Relaxed structures: Cmce Bi2TeO6(010) on P-4m2 Si3Ge(110) [diamond structure (100)]

1 cell of Bi2TeO6(010) on 1 of Si3Ge(110), with [100] along [1-10]; the film is strained by +2.3% and +2.0% in the plane and −1.2% along its normal. The learned potential PET-MAD placed the film on the substrate, for up to three pairs of terminations. DFT then relaxed up to 6 Å on each side of the interface, with the rest of the substrate held and the rest of the film rigid, and the same atoms of each slab alone.

The interface (12 Bi, 9 Ge, 4 H, 36 O, 27 Si and 6 Te atoms), relaxed in r2SCAN+rVV10:
94
Lattice="5.4703 0 0 0 5.496 0 0 0 64" pbc="T T F"
H 3.181 0.549 6.506
H 4.9 2.248 6.5
Si 4.038 1.404 7.373
H 0.775 4.768 7.752
H 1.963 3.562 7.886
Ge 5.4 0.074 8.735
Si 2.776 2.713 8.793
Si 1.348 1.402 10.107
Si 4.125 4.102 10.107
Si 0.007 2.755 11.487
Ge 2.729 5.493 11.471
Si 4.098 1.408 12.842
Si 1.374 4.09 12.852
Ge 0 0 14.215
Si 2.735 2.748 14.215
Si 1.368 1.401 15.583
Si 4.103 4.095 15.583
Ge 2.735 0 16.95
Si 0 2.748 16.95
Si 4.103 1.401 18.318
Si 1.368 4.095 18.318
Ge 0 0 19.686
Si 2.735 2.748 19.686
Si 1.368 1.401 21.053
Si 4.103 4.095 21.053
Ge 2.735 0 22.421
Si 0 2.748 22.421
Si 4.103 1.401 23.788
Si 1.368 4.095 23.788
Ge 0 0 25.156
Si 2.735 2.748 25.156
Si 1.375 1.401 26.517
Si 4.107 4.095 26.531
Ge 2.745 0.006 27.897
Si 0.008 2.743 27.886
Si 4.111 1.428 29.297
Si 1.41 4.065 29.271
Ge 5.362 5.345 30.564
Si 2.655 2.657 30.657
Si 3.933 4.072 32.025
O 2.95 5.151 32.757
O 4.8 3.178 33.082
Bi 3.699 1.085 34.195
O 0.196 0.365 34.33
Bi 0.927 3.904 34.449
O 3.024 4.941 35.431
O 5.185 3.354 36.245
O 2.589 2.621 36.544
Te 1.015 1.188 37.132
Te 3.628 4.151 37.091
O 4.707 0.221 37.527
O 2.076 5.189 37.804
O 0.987 1.79 38.882
O 3.727 3.578 38.884
Bi 3.727 1.401 39.901
Bi 0.998 3.955 39.905
O 2.363 2.675 41.159
O 5.097 2.672 41.153
O 2.37 5.422 41.172
O 5.089 5.419 41.17
Bi 0.993 1.211 42.416
Bi 3.731 4.135 42.424
O 3.732 0.841 43.434
O 0.998 4.506 43.435
O 2.357 2.673 44.764
O 5.088 2.686 44.768
Te 3.728 1.305 45.236
Te 0.995 4.051 45.237
O 2.362 5.423 45.707
O 5.106 5.434 45.701
O 3.722 1.79 47.029
O 0.992 3.578 47.03
Bi 0.991 1.401 48.047
Bi 3.733 3.955 48.052
O 2.362 2.672 49.299
O 5.098 2.675 49.306
O 2.354 5.419 49.316
O 5.105 5.422 49.319
Bi 3.728 1.211 50.562
Bi 0.996 4.135 50.571
O 0.997 0.841 51.581
O 3.733 4.506 51.581
O 4.943 2.535 52.898
O 2.208 2.818 52.901
Te 0.984 1.3 53.396
Te 3.72 4.049 53.396
O 2.498 0.093 53.909
O 5.233 5.258 53.914
O 0.888 1.868 55.201
O 3.626 3.475 55.199
Bi 1.258 3.691 56.446
Bi 3.995 1.659 56.452
O 2.373 2.349 57.51
O 5.11 3.004 57.513

The strained slab of Cmce Bi2TeO6(010) alone (12 Bi, 36 O and 6 Te atoms), relaxed in r2SCAN+rVV10:
54
Lattice="5.4703 0 0 0 5.496 0 0 0 38.4" pbc="T T F"
O 2.421 0.231 6.949
O 5.155 5.124 6.95
Bi 4.027 0.953 8.001
Bi 1.292 4.403 7.999
O 0.915 0.734 9.255
O 3.648 4.621 9.256
O 2.511 2.523 10.539
O 5.246 2.832 10.537
Te 1.013 1.305 11.047
Te 3.748 4.051 11.048
O 4.982 0.06 11.545
O 2.247 5.297 11.547
O 1.021 1.786 12.847
O 3.761 3.573 12.849
Bi 3.76 1.396 13.866
Bi 1.032 3.95 13.87
O 2.397 2.67 15.124
O 5.131 2.668 15.118
O 2.404 5.417 15.137
O 5.123 5.415 15.135
Bi 1.027 1.207 16.381
Bi 3.765 4.13 16.389
O 3.765 0.837 17.399
O 1.031 4.502 17.399
O 2.391 2.669 18.728
O 5.122 2.682 18.733
Te 3.762 1.3 19.201
Te 1.029 4.046 19.202
O 2.395 5.419 19.672
O 5.14 5.429 19.666
O 3.756 1.786 20.994
O 1.026 3.573 20.995
Bi 1.025 1.396 22.012
Bi 3.767 3.95 22.017
O 2.396 2.668 23.264
O 5.132 2.67 23.27
O 2.388 5.415 23.281
O 5.139 5.417 23.283
Bi 3.762 1.207 24.527
Bi 1.029 4.13 24.536
O 1.03 0.837 25.546
O 3.767 4.502 25.546
O 4.977 2.531 26.863
O 2.242 2.813 26.866
Te 1.017 1.295 27.361
Te 3.754 4.045 27.361
O 2.532 0.089 27.874
O 5.267 5.254 27.879
O 0.921 1.863 29.166
O 3.66 3.471 29.164
Bi 4.029 1.655 30.417
Bi 1.291 3.687 30.411
O 2.407 2.345 31.475
O 5.144 2.999 31.477
